Relaxed structures from a DFT study of interstitial H near the interface of amorphous Al2O3 on amorphous In3GaZn2O8

They can include metastable forms and reference structures, such as a clean host or a free molecule. Learned potentials proposed many of the starting structures, and made any amorphous part.

A periodic cell (Al52Ga10HIn30O158Zn20, charge -1), relaxed in HSE06:
271
Lattice="11 0 0 0 11 0 0 0 26.1985" pbc="T T T"
O 7.524 9.415 0.249
O 0.38 10.125 0.204
In 8.311 3.523 0.281
In 2.565 3.755 0.607
O 5.572 7.136 0.614
Zn 6.868 0.154 0.827
Zn 3.564 0.365 0.775
O 9.28 5.18 0.994
Ga 5.749 5.251 1.025
O 5.981 3.185 1.138
In 3.501 7.458 1.091
In 9.373 9.124 1.114
O 1.346 7.748 1.163
O 3.872 5.21 1.406
In 0.125 6.047 1.418
Zn 0.045 2.481 1.559
O 9.175 2.301 1.694
O 3.28 9.693 1.744
O 3.304 2.055 1.926
Zn 1.341 9.736 1.949
O 1.06 3.997 2.275
O 9.44 7.502 2.428
O 5.84 0.117 2.478
O 0.856 0.843 2.554
O 8.846 10.536 2.579
Zn 8.471 5.715 2.677
In 5.358 2.137 2.777
O 6.535 5.642 2.751
O 3.937 7.272 3.147
Zn 4.12 5.164 3.399
Ga 10.335 0.133 3.473
Ga 2.339 1.564 3.469
Zn 8.859 2.734 3.518
O 0.575 6.524 3.614
O 0.24 9.475 3.628
In 4.275 9.466 3.57
O 7.158 1.968 3.956
O 9.438 4.512 4.016
Ga 10.195 7.741 4.12
O 4.726 3.508 4.193
O 6.14 8.931 4.207
In 7.258 10.706 4.176
O 3.491 0.351 4.297
In 0.647 4.448 4.302
Zn 2.331 7.11 4.28
O 10.018 1.497 4.609
In 6.427 6.897 4.563
O 2.671 5.276 4.828
O 1.766 2.592 4.889
O 8.533 7.149 5.021
O 2.942 8.707 5.221
Zn 1.185 9.504 5.372
In 6.308 2.89 5.622
O 8.804 10.182 5.614
O 6.853 5 5.682
O 10.833 8.12 5.891
Zn 4.309 0.517 6.043
O 6.33 0.503 5.994
In 8.956 5 6.046
In 3.122 3.886 6.207
O 0.103 4.874 6.275
O 5.17 6.949 6.262
In 9.155 1.062 6.482
Zn 1.166 1.6 6.525
O 4.514 2.397 6.618
O 8.111 2.955 6.753
In 8.87 8.413 6.837
O 1.169 10.665 6.868
Zn 0.369 6.589 7.057
In 3.89 8.265 7.109
Zn 5.855 5.482 7.31
O 10.601 2.035 7.496
O 9.348 6.426 7.642
O 4.311 10.294 7.598
O 2.123 2.839 7.748
O 1.782 7.77 7.857
O 7.17 8.751 7.973
In 6.435 10.767 7.998
O 4.169 4.718 8.079
Ga 0.932 9.476 8.219
O 8.357 0.563 8.393
In 3.996 2.541 8.705
In 7.776 2.781 8.85
O 10.182 9.156 8.792
O 5.951 1.723 8.929
O 6.821 4.826 8.915
In 0.367 3.01 9.111
Zn 8.634 5.598 9.249
O 4.365 8.032 9.21
O 9.436 3.842 9.703
Zn 2.265 7.515 9.806
O 1.825 9.647 9.833
In 6.547 8.153 9.866
In 3.96 10.096 9.855
O 3.281 1.052 9.972
In 4.807 5.212 10.044
In 9.272 0.094 10.175
O 6.07 10.18 10.167
O 10.886 1.307 10.332
Ga 10.139 8.072 10.344
O 1.804 3.778 10.383
O 8.492 7.211 10.398
O 0.51 6.924 10.623
Zn 1.537 0.444 10.672
O 4.592 3.265 10.715
Zn 5.948 1.642 10.927
O 7.968 1.68 10.878
O 3.191 6.323 11.043
O 5.987 6.525 11.119
O 9.835 9.535 11.518
Ga 2.961 2.831 11.579
In 1.396 5.343 11.841
In 9.202 2.973 11.879
O 3.71 9.537 12.013
Zn 7.847 6.43 12.146
O 2.088 1.364 12.311
In 4.463 7.485 12.288
O 10.854 3.972 12.409
O 7.924 4.554 12.558
O 5.346 1.218 12.69
O 6.204 8.543 12.725
Zn 5.508 10.333 12.825
O 2.879 4.15 12.856
O 10.014 1.421 13.32
Ga 9.902 9.003 13.309
O 8.676 7.622 13.484
Ga 0.836 1.463 13.618
O 0.602 8.401 13.739
In 2.45 9.443 13.661
O 0.843 5.694 13.969
O 3.401 7.524 14.006
Al 10.94 4.226 14.134
Ga 5.886 2.068 14.202
O 5.668 3.907 14.18
Al 7.512 4.242 14.251
O 7.693 2.437 14.447
Zn 3.842 4.497 14.391
In 7.1 8.486 14.61
O 1.348 10.966 14.561
O 6.356 10.445 14.688
O 0.909 2.901 14.763
O 9.425 9.96 14.838
O 9.4 4.529 14.926
Al 0.715 7.093 14.939
In 9.117 1.106 15.225
O 7.258 5.751 15.299
O 3.043 9.378 15.718
O 10.171 7.252 15.847
O 5.227 1.574 15.907
O 4.04 5.776 15.922
Al 8.95 5.942 15.922
Al 3.621 7.63 15.864
O 5.606 7.685 15.962
O 1.898 6.87 16.19
Al 6.132 0.069 16.296
O 2.998 3.533 16.306
Al 9.751 8.962 16.306
Al 1.808 10.527 16.269
Al 5.772 5.859 16.39
Al 1.185 2.662 16.535
O 8.061 8.502 16.627
O 10.333 2.099 16.709
Al 2.358 5.199 16.717
O 7.801 0.443 16.805
O 2.001 1.146 16.888
O 0.279 9.71 16.941
Al 4.54 2.875 16.963
O 5.78 4.161 17.104
O 0.626 4.329 17.071
O 5.487 9.852 17.399
Al 9.712 3.565 17.499
O 8.834 5.126 17.474
Al 6.53 8.275 17.512
O 3.829 7.77 17.857
O 7.996 2.886 17.953
O 6.609 6.412 17.977
Al 7.191 4.471 18.174
O 2.583 10.266 18.209
Al 7.891 1.217 18.392
O 4.21 1.979 18.427
Al 4.082 9.416 18.357
O 2.503 5.339 18.458
Al 2.535 1.135 18.712
Al 0.834 9.625 18.68
O 1.414 2.581 18.811
Al 2.723 6.977 18.974
Al 1.083 4.391 19.094
O 6.46 0.575 19.209
O 1.331 8.01 19.182
O 10.193 3.51 19.259
O 6.822 8.56 19.258
O 10.164 9.112 19.296
O 9.329 0.885 19.384
O 0.011 5.764 19.498
O 0.789 0.216 19.573
Al 10.887 1.86 19.566
H 5.052 4.562 19.652
Al 7.221 6.828 19.736
O 7.576 4.81 19.885
Al 10.669 7.461 19.943
Al 5.062 1.547 19.97
Al 9.418 5.087 20.06
O 8.934 6.873 20.08
O 4.516 9.373 20.143
Al 6.365 9.994 20.326
Al 9.477 10.361 20.287
O 3.348 0.884 20.402
O 3.455 6.81 20.558
O 1.829 4.323 20.885
O 5.947 2.753 20.992
O 6.006 6.495 20.978
Al 5.928 4.627 21.054
O 7.971 10.217 21.097
O 0.444 1.912 21.298
Al 4.837 7.79 21.313
O 5.533 0.337 21.431
Al 0.948 0.199 21.472
Al 3.788 10.483 21.504
Al 2.965 5.49 21.612
O 2.069 9.841 21.571
O 0.163 7.442 21.651
O 9.772 4.694 21.761
O 10.409 10.416 21.759
O 6.143 8.849 21.989
Al 1.401 3.107 22.084
Al 6.45 1.665 22.292
O 4.321 4.562 22.256
Al 1.713 8.156 22.403
Al 0.17 5.77 22.572
O 3.629 8.307 22.591
O 8.141 2.136 22.709
Al 7.572 9.524 22.665
O 7.104 4.751 22.774
O 1.943 6.329 22.779
Al 8.655 3.894 22.886
O 2.771 2.377 22.982
O 0.72 4.078 23.318
O 3.94 10.896 23.34
O 0.983 0.412 23.467
Al 4.14 3.366 23.515
O 9.001 8.87 23.476
Al 10.473 9.988 23.452
O 7.039 10.996 23.642
O 5.559 2.302 23.713
Al 2.618 0.864 23.896
O 0.756 8.801 23.882
O 10.181 5.983 24.014
O 5.021 6.454 24.114
Al 8.364 1.232 24.246
Al 6.541 5.7 24.157
Al 4.119 7.892 24.213
Al 5.375 10.768 24.367
O 9.278 3.532 24.539
Al 9.3 7.379 24.469
O 9.794 0.275 24.585
O 7.58 7.052 24.79
O 5.366 9.07 24.824
Al 10.977 4.09 24.894
O 4.005 3.366 25.296
Al 0.478 0.695 25.357
O 2.809 8.058 25.365
O 2.304 0.756 25.581
Al 5.676 2.562 25.604
O 6.576 4.585 25.558
Al 1.007 8.45 25.649
O 7.442 1.75 25.66
O 0.337 2.438 25.796
Al 6.538 8.135 25.773
O 5.173 0.723 25.86
O 10.231 7.869 25.874
O 1.054 4.997 25.992

A periodic cell (Al104Ga20HIn60O316Zn40, charge +1), relaxed in HSE06:
541
Lattice="11 11 0 -11 11 0 0 0 26.1985" pbc="T T T"
O 7.537 9.46 0.238
O 0.328 10.061 0.209
O 0.32 21.046 0.199
O -3.457 9.47 0.251
In -2.766 3.522 0.403
In -2.755 14.524 0.401
O -5.477 7.183 0.597
O 5.525 7.174 0.593
In 2.579 3.751 0.666
In 2.583 14.75 0.657
Zn -4.071 11.229 0.81
Zn 6.931 11.218 0.803
Zn -7.403 11.339 0.779
Zn 3.593 11.334 0.763
O -1.757 5.165 1.02
Ga -5.26 5.304 1.041
O -1.762 16.171 1.02
Ga -5.261 16.297 1.048
In 3.463 7.464 1.093
O 1.315 7.711 1.135
In -1.613 9.092 1.084
O -5.002 14.202 1.149
O 5.995 14.191 1.132
In 3.459 18.465 1.098
O 1.307 18.7 1.132
In -1.623 20.076 1.077
O 3.868 5.221 1.418
In 0.1 6.011 1.417
O 3.87 16.221 1.411
In 0.103 16.996 1.421
Zn 0.051 2.414 1.616
Zn 0.062 13.411 1.619
O -1.821 2.254 1.71
O -7.734 9.668 1.748
O 3.27 9.67 1.743
O -1.809 13.258 1.71
Zn -9.672 9.703 1.947
O -7.697 13.035 1.923
O 3.298 13.03 1.912
Zn 1.334 9.706 1.955
O 1.048 3.97 2.273
O 1.05 14.979 2.269
O -1.533 7.485 2.401
O -5.14 11.131 2.436
O 5.86 11.125 2.426
O -1.533 18.481 2.404
O -2.138 10.498 2.583
O 8.858 10.489 2.572
O -10.134 11.787 2.564
O 0.868 11.791 2.575
O -4.47 5.672 2.745
Zn -2.529 5.721 2.723
Zn -2.531 16.724 2.726
In -5.639 13.129 2.781
In 5.362 13.123 2.769
O -4.47 16.674 2.751
O -7.085 7.26 3.15
O 3.915 7.265 3.147
Zn 4.128 5.174 3.42
Zn 4.13 16.17 3.418
Zn -2.123 2.703 3.545
Ga -0.668 11.083 3.508
Ga 10.329 11.079 3.493
Ga -8.653 12.528 3.474
Ga 2.354 12.531 3.477
Zn -2.118 13.704 3.544
O 0.575 6.496 3.608
In -6.74 9.437 3.582
O 0.254 9.435 3.636
In 4.262 9.436 3.578
O 0.576 17.495 3.614
O 0.252 20.432 3.634
O -1.558 4.489 4.022
O -3.833 12.96 3.954
O 7.162 12.953 3.951
O -1.554 15.491 4.022
Ga -0.793 7.727 4.112
Ga -0.793 18.727 4.113
O -4.863 8.929 4.194
O 6.138 8.927 4.189
In -3.74 10.696 4.158
In 7.258 10.695 4.153
O -6.263 14.509 4.186
O 4.736 14.501 4.175
In 0.651 4.431 4.312
Zn 2.32 7.095 4.296
O -7.477 11.338 4.291
O 3.526 11.337 4.288
In 0.654 15.43 4.315
Zn 2.321 18.093 4.299
O -0.965 1.463 4.612
In -4.567 6.902 4.581
In 6.431 6.903 4.583
O -0.958 12.473 4.622
O 2.67 5.262 4.832
O 2.672 16.259 4.835
O 1.771 2.572 4.879
O 1.774 13.573 4.883
O -2.458 7.138 4.996
O -2.458 18.133 4.997
O -8.059 8.692 5.232
O 2.946 8.69 5.233
Zn 1.187 9.479 5.388
Zn 1.182 20.48 5.389
O -2.181 10.168 5.599
O 8.811 10.16 5.596
In -4.68 13.886 5.62
In 6.31 13.881 5.614
O -4.142 4.994 5.676
O -4.141 15.996 5.682
O -0.163 8.095 5.894
O -0.168 19.095 5.895
Zn -6.665 11.507 6.042
O -4.644 11.493 5.997
Zn 4.329 11.5 6.045
O 6.346 11.484 5.994
In -2.04 4.976 6.056
In -2.038 15.985 6.053
In 3.124 3.869 6.205
In 3.12 14.876 6.22
O 0.106 4.856 6.285
O -5.826 6.943 6.268
O 5.178 6.949 6.275
O 0.108 15.85 6.291
Zn 1.161 1.582 6.516
In -1.852 12.042 6.488
In 9.148 12.036 6.481
Zn 1.163 12.584 6.521
O -6.472 13.389 6.609
O 4.518 13.386 6.607
O -2.889 2.94 6.747
In -2.123 8.401 6.831
O -2.876 13.949 6.755
In -2.13 19.4 6.83
O -9.843 10.65 6.874
O 1.181 10.65 6.87
Zn 0.371 6.572 7.066
In -7.11 8.254 7.118
In 3.888 8.254 7.125
Zn 0.373 17.572 7.065
Zn -5.142 5.467 7.306
Zn -5.142 16.471 7.312
O -0.405 2.025 7.482
O -0.396 12.99 7.517
O -1.659 6.415 7.64
O -6.677 10.288 7.602
O 4.317 10.287 7.612
O -1.655 17.419 7.64
O 2.127 2.815 7.737
O 2.125 13.82 7.75
O 1.781 7.761 7.869
O 1.779 18.76 7.864
O -3.82 8.749 7.976
O 7.182 8.74 7.988
In -4.559 10.759 8.005
In 6.442 10.752 8.003
O 4.168 4.709 8.073
O 4.171 15.702 8.076
Ga 0.93 9.467 8.222
Ga 0.925 20.463 8.226
O 8.362 11.549 8.4
O -2.645 11.563 8.409
In -6.998 13.533 8.692
In 4.008 13.523 8.695
O -0.819 9.152 8.796
In 7.78 13.762 8.844
O -0.821 20.152 8.819
O -4.178 4.812 8.914
O -5.045 12.715 8.93
O 5.955 12.701 8.929
In -3.22 13.78 8.85
O -4.178 15.819 8.921
In 0.36 2.993 9.091
In 0.369 14.003 9.101
O -6.63 8.024 9.213
O 4.369 8.022 9.225
Zn -2.37 16.597 9.246
Zn -2.368 5.588 9.251
O -1.57 3.829 9.707
O -1.558 14.846 9.715
Zn 2.257 7.515 9.817
O -9.169 9.642 9.832
O 1.825 9.651 9.836
In -7.041 10.098 9.842
Zn 2.272 18.512 9.81
In -4.45 8.134 9.861
In 6.545 8.14 9.877
In 3.956 10.1 9.856
In 4.788 5.219 10.035
O -7.724 12.058 9.972
O 3.269 12.064 9.992
In 4.819 16.197 10.037
O -4.93 10.157 10.202
O 6.064 10.166 10.196
In -1.74 11.102 10.192
In 9.272 11.066 10.187
O -0.126 1.299 10.339
Ga -0.87 8.071 10.345
O 1.781 3.769 10.366
O -2.508 7.197 10.411
O -0.139 12.336 10.385
O 1.785 14.751 10.402
O -2.508 18.191 10.423
Ga -0.857 19.052 10.357
O 0.505 6.929 10.638
O 0.524 17.919 10.637
Zn -9.473 11.432 10.657
Zn 1.51 11.437 10.664
O -6.415 14.272 10.708
O 4.605 14.252 10.706
Zn -5.051 12.697 10.923
O -3.032 12.707 10.901
Zn 5.959 12.654 10.932
O 7.97 12.663 10.888
O 3.183 6.32 11.048
O 3.205 17.309 11.038
O -5.005 6.505 11.127
O 5.984 6.502 11.139
O -1.171 9.537 11.525
Ga -8.056 13.809 11.543
Ga 2.971 13.782 11.552
O -1.183 20.496 11.552
In 1.376 5.333 11.823
In 1.427 16.335 11.835
In -1.785 2.96 11.865
In -1.753 13.991 11.864
O -7.285 9.515 11.993
O 3.719 9.53 12.019
Zn -3.15 6.417 12.163
Zn -3.156 17.421 12.16
In -6.529 7.473 12.279
In 4.458 7.477 12.29
O -8.903 12.335 12.3
O 2.087 12.327 12.312
O -0.163 3.981 12.428
O -0.187 15.08 12.466
O -3.041 4.546 12.619
O -3.052 15.551 12.645
O -4.778 8.522 12.725
O 6.223 8.531 12.717
Zn -5.453 10.308 12.683
O -5.659 12.188 12.657
O 5.355 12.212 12.7
O 2.833 4.127 12.821
Zn 5.525 10.325 12.763
O 2.905 15.108 12.831
O -0.97 1.397 13.318
Ga -1.091 9 13.311
Ga -1.081 19.942 13.331
O -0.974 12.479 13.351
O -2.314 7.616 13.511
Ga 0.848 1.447 13.601
Ga 0.852 12.453 13.621
O -2.306 18.542 13.566
In -8.524 9.458 13.655
In 2.461 9.458 13.668
O 0.608 8.415 13.761
O 0.628 19.397 13.775
O 0.853 5.687 13.995
O 3.391 7.534 14.009
O 0.986 16.706 14.003
O 3.427 18.545 14.01
Al -0.041 4.213 14.15
Ga -5.144 12.945 14.211
Ga 5.921 13.012 14.225
O -5.473 14.797 14.166
Al -3.737 15.184 14.198
Al 0.05 15.264 14.175
Al -3.462 4.194 14.293
O 5.701 14.857 14.261
Zn 3.885 15.466 14.34
Zn 3.715 4.416 14.402
O 7.723 13.394 14.48
O -3.358 13.462 14.527
In -3.879 8.542 14.596
In 7.111 8.522 14.59
O -4.639 10.505 14.64
O -9.636 10.966 14.571
O 1.366 10.976 14.59
O 0.946 2.886 14.746
O 6.358 10.457 14.688
O 1.011 13.904 14.741
O -1.576 9.983 14.833
Al 0.721 7.098 14.946
O 9.398 9.906 14.851
O -1.546 4.47 15.042
Al 0.786 18.096 14.978
In -1.865 12.144 15.233
In 9.159 12.064 15.219
O -1.283 15.552 15.295
O -3.753 16.618 15.304
O -3.703 5.682 15.362
O -7.919 9.393 15.726
O 3.058 9.374 15.74
Al -7.325 7.652 15.844
O 4.012 5.753 15.896
O -0.823 7.261 15.864
Al 3.61 7.617 15.851
O 5.618 7.644 15.932
O -5.357 7.679 15.941
O -5.815 12.54 15.931
O 4.091 16.768 15.883
Al -2.097 17.045 15.931
O -0.756 18.246 15.895
Al -2.016 5.938 15.956
O 5.279 12.555 15.962
O 1.891 6.872 16.216
O 1.974 17.892 16.239
O 2.99 3.521 16.295
Al -1.24 8.978 16.296
Al -9.168 10.526 16.269
Al 1.824 10.523 16.289
Al 6.168 11.044 16.315
Al -4.885 11.051 16.267
O 3.066 14.52 16.301
Al -1.224 19.939 16.323
Al 5.728 5.83 16.363
Al -5.201 5.851 16.394
Al 1.215 2.632 16.51
Al 1.32 13.667 16.488
O 8.091 8.319 16.607
O -2.934 8.549 16.63
O -0.609 2.053 16.691
Al 2.344 5.191 16.716
O -0.63 13.181 16.673
Al 2.489 16.22 16.698
O 7.856 11.356 16.809
O -3.228 11.481 16.781
O 0.28 9.726 16.944
O -8.946 12.139 16.904
O 2.032 12.144 16.924
O 0.297 20.718 16.94
Al -6.494 13.84 16.968
Al 4.581 13.855 16.982
O 0.799 15.37 17.049
O 0.64 4.306 17.052
Al -0.952 14.884 17.098
O -5.276 15.149 17.159
O 5.752 15.182 17.239
Al -1.217 3.568 17.404
O -5.502 9.839 17.371
O 5.509 9.809 17.388
O -2.102 5.148 17.54
Al 6.521 8.229 17.488
Al -4.464 8.278 17.498
O -2.223 16.108 17.494
O 8.045 13.873 17.833
O 3.838 7.74 17.858
O -7.099 7.771 17.878
O -4.36 6.416 17.957
O -4.439 17.369 17.967
Al -3.721 4.449 18.122
Al -3.841 15.517 18.149
O -8.401 10.254 18.234
O 2.586 10.259 18.222
Al 4.078 9.397 18.326
O -3.263 13.81 18.275
Al -6.891 9.427 18.36
Al -3.202 12.072 18.414
Al 7.918 12.218 18.351
O 2.534 5.306 18.462
O -6.8 13.03 18.483
O 4.18 13.044 18.477
O 2.672 16.331 18.461
Al 0.827 9.631 18.68
Al -8.474 12.129 18.737
Al 2.505 12.141 18.748
Al 0.847 20.618 18.677
O 1.424 2.579 18.828
O 1.392 13.637 18.829
H -2.386 14.002 18.756
Al 2.695 6.967 18.958
O -1.032 14.452 19.04
Al 2.762 17.998 18.963
Al 1.094 4.373 19.102
O 6.45 11.617 19.147
Al 1.29 15.42 19.134
O 1.329 18.974 19.129
O -0.806 3.497 19.197
O 1.316 8.008 19.163
O 6.812 8.526 19.237
O -4.633 11.489 19.209
O -4.208 8.545 19.26
O -0.846 9.107 19.291
O -1.713 11.845 19.336
O -0.83 20.087 19.274
O 9.33 11.882 19.367
O 0.063 16.679 19.414
O 0.032 5.763 19.457
O 0.78 11.261 19.516
Al -0.175 12.888 19.47
Al -0.12 1.857 19.551
O -10.215 11.212 19.564
Al -3.803 6.816 19.693
Al -3.795 17.808 19.718
O -3.511 4.761 19.873
Al -0.347 7.448 19.911
O -3.543 15.822 19.897
Al -1.571 16.03 19.921
O -2.051 17.8 19.949
Al -0.315 18.412 19.87
Al -1.576 5.055 19.956
O -2.089 6.824 20.022
Al -5.959 12.542 20.011
Al 5.06 12.563 19.978
O 4.509 9.384 20.12
O -6.497 9.37 20.165
Al -4.667 9.97 20.346
Al 6.354 10.003 20.274
Al -1.55 10.344 20.279
Al 9.477 10.348 20.256
O -7.675 11.886 20.427
O 3.315 11.913 20.422
O 3.413 6.796 20.556
O 3.412 17.808 20.587
O 1.818 4.33 20.917
O -5.087 6.409 20.875
O 5.908 6.427 20.896
O 1.876 15.338 20.923
O 7.955 10.215 21.039
O -5.108 13.852 20.979
O 5.895 13.858 20.974
O -3.056 10.226 21.084
O 0.394 12.954 21.225
O 0.426 1.91 21.288
Al -6.188 7.782 21.325
Al 4.799 7.797 21.297
Al -4.9 15.664 21.345
Al 6.123 15.656 21.332
Al 0.93 11.239 21.438
O -5.465 11.39 21.438
O 5.548 11.39 21.368
O -8.957 9.823 21.548
O 2.037 9.852 21.521
Al -7.241 10.484 21.512
Al 3.763 10.495 21.475
Al -10.067 11.198 21.473
O -1.181 4.657 21.635
O 0.123 7.453 21.627
O -1.176 15.631 21.6
O 0.153 18.405 21.584
Al 2.918 5.519 21.657
O -0.606 10.446 21.729
O 10.388 10.414 21.739
Al 2.948 16.534 21.702
O 6.137 8.828 21.944
O -4.85 8.811 21.978
Al 1.342 3.115 22.101
Al 1.341 14.11 22.083
O 4.331 4.585 22.223
O 4.356 15.594 22.239
Al -4.516 12.708 22.323
Al 6.493 12.694 22.306
Al 1.665 8.186 22.383
Al 1.671 19.165 22.392
Al 0.083 5.778 22.527
Al 0.085 16.766 22.517
O -7.402 8.307 22.592
O 3.589 8.315 22.571
Al 7.524 9.606 22.636
Al -3.471 9.605 22.68
O -2.856 13.315 22.699
O 8.146 13.317 22.694
O -3.841 4.876 22.839
O 1.858 6.334 22.805
O -3.845 15.869 22.838
O 1.858 17.322 22.834
Al -2.199 4.13 22.987
O -8.277 13.428 23.028
O 2.729 13.437 23.008
Al -2.195 15.132 22.978
O 0.609 4.069 23.342
O -7.064 10.925 23.317
O 3.952 10.936 23.277
O 0.602 15.062 23.323
Al -0.573 10.024 23.421
O -10.012 11.41 23.439
O 0.987 11.458 23.398
Al -0.589 21.007 23.434
O -2.043 8.924 23.467
O 6.993 11.102 23.538
Al -6.89 14.405 23.53
Al 4.123 14.396 23.522
O -2.065 19.913 23.455
O -3.993 11.104 23.582
O -5.447 13.393 23.702
O 5.558 13.379 23.69
O -1.246 16.902 23.717
O -1.226 5.907 23.757
O 0.692 19.795 23.849
O 0.719 8.839 23.856
Al -8.389 11.871 23.897
Al 2.618 11.87 23.864
O -6.025 6.478 24.057
O 4.966 6.463 24.054
Al -4.488 5.786 24.236
Al -6.895 7.938 24.223
Al 4.097 7.925 24.202
Al -4.497 16.773 24.236
Al -5.619 10.832 24.35
Al 5.382 10.817 24.328
Al -2.471 12.529 24.264
Al 8.538 12.542 24.261
Al -1.792 7.401 24.411
Al -1.804 18.391 24.399
O -1.68 3.371 24.604
O -1.185 11.337 24.558
O 9.8 11.329 24.561
O -1.671 14.372 24.601
O -3.488 7.144 24.83
O -5.651 9.127 24.817
O 5.345 9.113 24.796
O -3.494 18.124 24.829
Al 0.055 3.831 24.975
Al 0.065 14.818 24.965
O 2.778 8.053 25.342
O -7.015 14.392 25.311
O 3.989 14.378 25.302
O 2.775 19.059 25.349
Al 0.497 0.588 25.366
Al 0.509 11.592 25.359
O 2.323 11.589 25.534
O -4.429 4.649 25.589
Al 0.98 8.414 25.619
O -8.687 11.613 25.569
O 7.439 12.793 25.642
Al -5.334 13.594 25.602
Al 5.663 13.567 25.593
O -4.44 15.628 25.583
Al 0.969 19.396 25.616
O -3.558 12.801 25.651
O -0.776 7.783 25.787
Al -4.494 8.229 25.819
Al 6.499 8.219 25.805
O -5.832 11.774 25.841
O 5.167 11.754 25.824
O -0.789 18.767 25.779
O 0.414 2.307 25.854
O 0.439 13.307 25.855
O 1.007 4.92 25.982
O 1.008 15.917 25.969
